Relaxed structures from a DFT study of gaseous SnF3(OH); name: trifluoro(hydroxo)tin

They can include metastable forms and fragments. An ion may have rearranged or come apart. Learned potentials proposed many of the starting structures.

The neutral form of SnF3(OH) (3 F, 1 H, 1 O and 1 Sn atoms, singlet), relaxed in ωB97X-D3(BJ):
6
pbc="F F F"
Sn -0.163 -0.297 0.192
F -0.64 -1.894 -0.686
F -1.712 0.772 0.385
F 0.424 -0.802 1.91
O 1.186 0.668 -0.77
H 0.905 1.552 -1.031

The cation of SnF3(OH) (3 F, 1 H, 1 O and 1 Sn atoms, charge +1, doublet), relaxed in ωB97X-D3(BJ):
6
pbc="F F F"
Sn -0.406 -0.451 0.393
F -0.491 -1.774 -0.897
F -1.702 0.873 0.358
F 0.453 -0.781 1.994
O 1.18 0.691 -0.62
H 0.967 1.442 -1.228

The anion of SnF3(OH) (3 F, 1 H, 1 O and 1 Sn atoms, charge -1, doublet), relaxed in ωB97X-D3(BJ):
6
pbc="F F F"
Sn 0.073 -0.477 0.459
F -0.423 -1.574 -1.195
F -1.767 0.05 0.886
F 0.891 0.257 2.148
O 0.731 1 -0.7
H 0.495 0.744 -1.598
